Relaxed structures: monolayer ZrS3 on Sn(101)

The learned potential PET-MAD placed the sheet on the contact. DFT then relaxed the sheet and the contact's outer planes.

The sheet on a slab of the contact (S60Sn80Zr20), relaxed in r2SCAN+rVV10:
160
Lattice="7.2693 5.1548 0 -14.5386 15.4644 0 0 0 32.2569" pbc="T T F"
Sn 2.088 2.696 7.073
Sn 5.723 5.274 7.073
Sn -0.82 5.789 7.073
Sn 2.815 8.366 7.073
Sn -3.728 8.882 7.073
Sn -0.093 11.459 7.073
Sn -6.635 11.975 7.073
Sn -3.001 14.552 7.073
Sn -9.543 15.068 7.073
Sn -5.908 17.645 7.073
Sn -0.812 2.925 7.722
Sn 2.822 5.502 7.722
Sn -3.72 6.017 7.722
Sn -0.085 8.595 7.722
Sn -6.628 9.11 7.722
Sn -2.993 11.688 7.722
Sn -9.535 12.203 7.722
Sn -5.901 14.78 7.722
Sn -12.443 15.296 7.722
Sn -8.808 17.873 7.722
Sn 3.57 2.58 9.787
Sn 7.205 5.158 9.787
Sn 0.662 5.673 9.787
Sn 4.297 8.251 9.787
Sn -2.245 8.766 9.787
Sn 1.389 11.344 9.787
Sn -5.153 11.859 9.787
Sn -1.518 14.437 9.787
Sn -8.061 14.952 9.787
Sn -4.426 17.529 9.787
Sn 0.67 2.809 10.505
Sn 4.305 5.386 10.505
Sn -2.238 5.902 10.505
Sn 1.397 8.479 10.505
Sn -5.145 8.995 10.505
Sn -1.511 11.572 10.505
Sn -8.053 12.087 10.505
Sn -4.418 14.665 10.505
Sn -10.961 15.18 10.505
Sn -7.326 17.758 10.505
Sn -1.49 2.98 12.718
Sn 2.145 5.558 12.718
Sn -4.398 6.073 12.718
Sn -0.763 8.651 12.718
Sn -7.305 9.166 12.718
Sn -3.671 11.743 12.718
Sn -10.213 12.259 12.718
Sn -6.578 14.836 12.718
Sn -13.121 15.352 12.718
Sn -9.486 17.929 12.718
Sn 2.152 2.693 13.405
Sn 5.787 5.27 13.405
Sn -0.755 5.786 13.405
Sn 2.879 8.363 13.405
Sn -3.663 8.879 13.405
Sn -0.028 11.456 13.405
Sn -6.571 11.972 13.405
Sn -2.936 14.549 13.405
Sn -9.479 15.065 13.405
Sn -5.844 17.642 13.405
Sn -0.027 2.892 15.521
Sn 3.596 5.435 15.508
Sn -2.928 5.976 15.515
Sn 0.726 8.586 15.52
Sn -5.843 9.121 15.484
Sn -2.243 11.668 15.484
Sn -8.847 12.183 15.473
Sn -5.167 14.785 15.459
Sn -11.732 15.249 15.466
Sn -8.139 17.835 15.484
Sn -2.884 3.079 16.101
Sn 7.225 5.149 16.115
Sn 0.751 5.696 16.092
Sn -5.766 6.226 16.085
Sn -2.121 8.765 16.058
Sn -8.684 9.286 16.062
Sn -5.075 11.9 16.133
Sn -8.008 14.948 16.096
Sn 3.551 2.559 16.223
Sn -4.411 17.542 16.216
S -2.733 3.6 19.286
S 0.908 3.605 19.292
S 4.548 3.601 19.305
S -2.727 5.67 19.263
S 0.903 5.678 19.282
S 4.546 5.67 19.283
S -6.38 8.78 19.276
S -2.742 8.777 19.263
S 0.903 8.779 19.259
S -2.743 10.849 19.284
S 0.898 10.85 19.274
S -10.016 10.856 19.307
S -6.39 10.851 19.287
S -10.004 13.929 19.292
S -6.382 13.924 19.303
S -2.748 13.939 19.277
S -13.64 15.988 19.302
S -10.002 15.999 19.305
S -6.384 15.996 19.297
S -6.368 19.07 19.317
Zr -0.913 4.646 20.873
Zr 2.725 4.645 20.878
Zr 6.359 4.648 20.896
Zr -8.199 9.806 20.878
Zr -4.564 9.811 20.866
Zr -0.924 9.804 20.861
Zr 2.716 9.806 20.862
Zr -11.818 14.958 20.889
Zr -8.191 14.959 20.892
Zr -4.562 14.963 20.881
S -4.554 7.229 21.739
S -0.919 7.227 21.739
S 2.717 7.227 21.746
S -0.923 12.381 21.746
S -0.917 2.072 21.761
S 2.716 2.072 21.769
S -8.192 12.381 21.768
S -4.557 12.383 21.756
S -8.188 17.536 21.777
S -4.556 17.537 21.773
S -2.739 4.651 22.726
S 0.9 4.651 22.735
S 4.531 4.651 22.747
S -6.373 9.803 22.732
S -2.739 9.803 22.722
S 0.896 9.804 22.72
S -2.741 14.957 22.742
S -13.635 14.961 22.755
S -10.007 14.958 22.755
S -6.371 14.959 22.75
Zr 0.896 2.077 23.641
Zr -6.371 7.225 23.618
Zr -2.737 7.228 23.616
Zr 0.896 7.23 23.619
Zr 4.529 7.232 23.63
Zr -10.006 12.378 23.645
Zr -6.37 12.379 23.636
Zr -2.736 12.377 23.627
Zr -10.007 17.538 23.647
Zr -6.371 17.537 23.65
S -0.927 1.044 25.204
S -0.926 3.115 25.202
S 2.712 3.113 25.211
S -4.552 6.19 25.185
S -0.921 6.195 25.187
S 2.709 6.199 25.195
S -4.554 8.261 25.186
S -0.923 8.266 25.185
S 2.708 8.27 25.191
S -8.185 11.341 25.208
S -4.549 11.339 25.198
S -0.914 11.341 25.19
S -11.819 13.414 25.217
S -8.183 13.412 25.21
S -4.548 13.41 25.202
S -0.915 13.412 25.191
S -11.829 16.507 25.214
S -8.192 16.502 25.217
S -4.554 16.498 25.215
S -8.189 18.573 25.217

The sheet on a slab of the contact (S60Sn100Zr20), relaxed in r2SCAN+rVV10:
180
Lattice="7.2693 5.1548 0 -14.5386 15.4644 0 0 0 35.0756" pbc="T T F"
Sn 0.606 2.812 6.992
Sn 4.24 5.389 6.992
Sn -2.302 5.905 6.992
Sn 1.333 8.482 6.992
Sn -5.21 8.998 6.992
Sn -1.575 11.575 6.992
Sn -8.117 12.091 6.992
Sn -4.483 14.668 6.992
Sn -11.025 15.183 6.992
Sn -7.391 17.761 6.992
Sn -2.295 3.04 7.7
Sn 1.34 5.618 7.7
Sn -5.202 6.133 7.7
Sn -1.568 8.71 7.7
Sn -8.11 9.226 7.7
Sn -4.475 11.803 7.7
Sn -11.018 12.319 7.7
Sn -7.383 14.896 7.7
Sn -13.925 15.412 7.7
Sn -10.291 17.989 7.7
Sn 2.088 2.696 9.715
Sn 5.723 5.274 9.715
Sn -0.82 5.789 9.715
Sn 2.815 8.366 9.715
Sn -3.728 8.882 9.715
Sn -0.093 11.459 9.715
Sn -6.635 11.975 9.715
Sn -3.001 14.552 9.715
Sn -9.543 15.068 9.715
Sn -5.908 17.645 9.715
Sn -0.812 2.925 10.514
Sn 2.822 5.502 10.514
Sn -3.72 6.017 10.514
Sn -0.085 8.595 10.514
Sn -6.628 9.11 10.514
Sn -2.993 11.688 10.514
Sn -9.535 12.203 10.514
Sn -5.901 14.78 10.514
Sn -12.443 15.296 10.514
Sn -8.808 17.873 10.514
Sn 3.57 2.58 12.649
Sn 7.205 5.158 12.649
Sn 0.662 5.673 12.649
Sn 4.297 8.251 12.649
Sn -2.245 8.766 12.649
Sn 1.389 11.344 12.649
Sn -5.153 11.859 12.649
Sn -1.518 14.437 12.649
Sn -8.061 14.952 12.649
Sn -4.426 17.529 12.649
Sn 0.67 2.809 13.362
Sn 4.305 5.386 13.362
Sn -2.238 5.902 13.362
Sn 1.397 8.479 13.362
Sn -5.145 8.995 13.362
Sn -1.511 11.572 13.362
Sn -8.053 12.087 13.362
Sn -4.418 14.665 13.362
Sn -10.961 15.18 13.362
Sn -7.326 17.758 13.362
Sn -1.49 2.98 15.478
Sn 2.145 5.558 15.478
Sn -4.398 6.073 15.478
Sn -0.763 8.651 15.478
Sn -7.305 9.166 15.478
Sn -3.671 11.743 15.478
Sn -10.213 12.259 15.478
Sn -6.578 14.836 15.478
Sn -13.121 15.352 15.478
Sn -9.486 17.929 15.478
Sn 2.152 2.693 16.277
Sn 5.787 5.27 16.277
Sn -0.755 5.786 16.277
Sn 2.879 8.363 16.277
Sn -3.663 8.879 16.277
Sn -0.028 11.456 16.277
Sn -6.571 11.972 16.277
Sn -2.936 14.549 16.277
Sn -9.479 15.065 16.277
Sn -5.844 17.642 16.277
Sn 0.602 8.637 18.25
Sn -0.035 2.979 18.291
Sn 3.565 5.507 18.293
Sn -3.07 6.026 18.264
Sn -5.971 9.066 18.258
Sn -2.378 11.657 18.276
Sn -8.754 12.169 18.344
Sn -5.142 14.705 18.323
Sn -11.607 15.259 18.366
Sn -7.943 17.887 18.375
Sn 0.066 0.079 18.94
Sn -2.891 3.126 18.934
Sn -10.819 18.067 18.909
Sn 0.715 5.751 19.008
Sn -2.257 8.783 19.002
Sn -1.586 14.435 19.025
Sn -8.018 14.989 18.984
Sn -4.376 17.514 19.002
Sn 1.348 11.378 19.106
Sn -5.279 11.839 19.112
S -0.509 2.64 22.092
S 3.141 2.623 22.088
S -4.143 4.706 22.145
S -0.511 4.71 22.13
S 3.133 4.695 22.104
S -4.127 7.775 22.148
S -0.51 7.778 22.143
S 3.129 7.789 22.119
S -0.513 9.85 22.148
S -11.384 12.898 22.132
S -7.748 12.912 22.141
S -11.383 14.968 22.089
S -7.748 14.983 22.13
S -4.111 14.972 22.129
S -7.757 18.092 22.081
S -7.753 20.162 22.107
S -7.759 9.833 22.157
S -4.126 9.845 22.16
S -4.103 12.904 22.164
S -0.492 12.915 22.173
Zr -2.323 3.656 23.714
Zr 1.314 3.656 23.691
Zr 4.955 3.654 23.687
Zr -5.939 8.802 23.742
Zr -2.314 8.806 23.746
Zr 1.314 8.811 23.721
Zr -9.569 13.956 23.717
Zr -5.929 13.95 23.727
Zr -5.942 19.111 23.695
Zr -2.3 13.959 23.751
S 1.326 1.073 24.565
S -2.315 6.227 24.613
S 1.322 6.228 24.591
S 4.956 6.228 24.575
S -9.575 11.383 24.611
S -5.942 11.38 24.624
S -2.309 11.382 24.633
S 1.323 11.381 24.624
S -9.577 16.538 24.571
S -5.941 16.536 24.587
S 3.141 3.649 25.548
S -7.764 19.114 25.549
S -0.491 3.646 25.562
S -7.756 8.806 25.611
S -4.129 8.803 25.609
S -0.489 8.802 25.598
S 3.139 8.801 25.581
S -11.4 13.963 25.563
S -7.76 13.962 25.582
S -4.129 13.962 25.601
Zr -0.491 1.069 26.447
Zr -11.398 16.54 26.447
Zr -4.125 6.22 26.494
Zr -0.488 6.22 26.476
Zr 3.145 6.221 26.459
Zr -7.764 11.387 26.494
Zr -4.128 11.383 26.503
Zr -0.49 11.379 26.504
Zr -7.766 16.542 26.457
Zr -4.132 16.545 26.476
S 1.323 2.108 28.015
S 1.336 5.178 28.033
S 4.968 5.184 28.019
S 1.336 7.249 28.04
S 4.966 7.255 28.022
S -13.212 15.501 28.015
S -9.585 15.508 28.021
S -5.956 15.514 28.037
S -9.588 17.579 28.018
S -5.957 17.585 28.031
S -2.3 5.179 28.05
S -2.298 7.25 28.056
S -5.936 7.254 28.07
S -2.312 10.345 28.071
S 1.329 10.337 28.065
S -9.592 10.357 28.054
S -5.952 10.353 28.069
S -9.59 12.428 28.051
S -5.949 12.424 28.065
S -2.308 12.416 28.072
